Relaxed crystal structures

LiGeS2 (R-3m), relaxed in r2SCAN+rVV10:
{"group": "R-3m", "cell": {"a": 3.559, "c": 18.314}, "sites": [["Ge", "3a", 0, 0, 0], ["Li", "3b", 0, 0, 0.5], ["S", "6c", 0, 0, 0.2533]]}

LiZnGe2N4 (I-4), relaxed in r2SCAN+rVV10:
{"group": "I-4", "cell": {"a": 4.555, "c": 8.581}, "sites": [["Li", "2a", 0, 0, 0], ["Zn", "2c", 0, 0.5, 0.25], ["Ge", "2b", 0, 0, 0.5], ["Ge", "2d", 0, 0.5, 0.75], ["N", "8g", 0.2817, 0.2542, 0.1267]]}

GeBrCl2 (P4/mmm), relaxed in r2SCAN+rVV10:
{"group": "P4/mmm", "cell": {"a": 4.857, "c": 5.125}, "sites": [["Ge", "1a", 0, 0, 0], ["Br", "1b", 0, 0, 0.5], ["Cl", "2f", 0, 0.5, 0]]}

GeBrCl2 (Pnma), no spin, relaxed in r2SCAN+rVV10:
{"group": "Pnma", "cell": {"a": 6.792, "b": 9.62, "c": 6.235}, "sites": [["Ge", "4b", 0, 0, 0.5], ["Br", "4c", 0.4705, 0.25, 0.1503], ["Cl", "8d", 0.3073, 0.0669, 0.6827]]}

AlGe2S4 (Fd-3m), relaxed in r2SCAN+rVV10:
{"group": "Fd-3m", "origin": 2, "cell": {"a": 10.409}, "sites": [["Al", "8a", 0.125, 0.125, 0.125], ["Ge", "16d", 0.5, 0.5, 0.5], ["S", "32e", 0.2509, 0.2509, 0.2509]]}

Ge2OF5 (C2), relaxed in r2SCAN+rVV10:
{"group": "C2", "cell": {"a": 8.579, "b": 5.094, "c": 5.351, "beta": 124.29}, "sites": [["Ge", "4c", 0.2321, 0.504, 0.232], ["O", "2a", 0, 0.622, 0], ["F", "4c", 0.3071, 0.6882, -0.0027], ["F", "2b", 0, 0.9079, 0.5], ["F", "4c", 0.1924, 0.3026, 0.4981]]}

Ge4O3F9 (R3), relaxed in r2SCAN+rVV10:
{"group": "R3", "cell": {"a": 10.283, "c": 6.441}, "sites": [["Ge", "3a", 0, 0, 0.97], ["Ge", "9b", 0.3243, 0.1593, 0.7256], ["O", "9b", 0.1719, 0.0281, 0.8626], ["F", "9b", 0.8142, 0.9528, 0.2541], ["F", "9b", 0.965, 0.2277, 0.4827], ["F", "9b", 0.0353, 0.7694, 0.6189]]}

Ge4O3F9 (R3), relaxed in r2SCAN+rVV10:
{"group": "R3", "cell": {"a": 10.189, "c": 6.839}, "sites": [["Ge", "3a", 0, 0, 0], ["Ge", "9b", 0.3199, 0.1217, 0.638], ["F", "9b", 0.177, 0.0072, 0.8223], ["F", "9b", 0.8294, 0.9491, 0.1504], ["O", "9b", 0.9784, 0.2062, 0.4279], ["F", "9b", -0.0123, 0.7292, 0.6569]]}

GeClF2 (I4/mcm), relaxed in r2SCAN+rVV10:
{"group": "I4/mcm", "cell": {"a": 5.472, "c": 9.534}, "sites": [["Ge", "4c", 0, 0, 0], ["Cl", "4a", 0, 0, 0.25], ["F", "8h", 0.1973, 0.6973, 0]]}

GaClF2 (Imma), no spin, relaxed in r2SCAN+rVV10:
{"group": "Imma", "cell": {"a": 5.757, "b": 8.324, "c": 4.789}, "sites": [["Ga", "4a", 0, 0, 0], ["Cl", "4e", 0, 0.25, 0.1996], ["F", "8g", 0.25, 0.5614, 0.25]]}

GeBrCl2 (C2/c), relaxed in r2SCAN+rVV10:
{"group": "C2/c", "cell": {"a": 11.17, "b": 6.18, "c": 6.844, "beta": 122.36}, "sites": [["Ge", "4d", 0.25, 0.25, 0.5], ["Br", "4e", 0, 0.421, 0.25], ["Cl", "8f", 0.3238, 0.4397, 0.2634]]}

NaGeS2 (R-3m), relaxed in r2SCAN+rVV10:
{"group": "R-3m", "cell": {"a": 3.633, "c": 19.991}, "sites": [["Ge", "3a", 0, 0, 0], ["Na", "3b", 0, 0, 0.5], ["S", "6c", 0, 0, 0.2616]]}

LiGeS2 (R-3m), relaxed in r2SCAN:
{"group": "R-3m", "cell": {"a": 3.573, "c": 18.427}, "sites": [["Ge", "3a", 0, 0, 0], ["Li", "3b", 0, 0, 0.5], ["S", "6c", 0, 0, 0.2538]]}
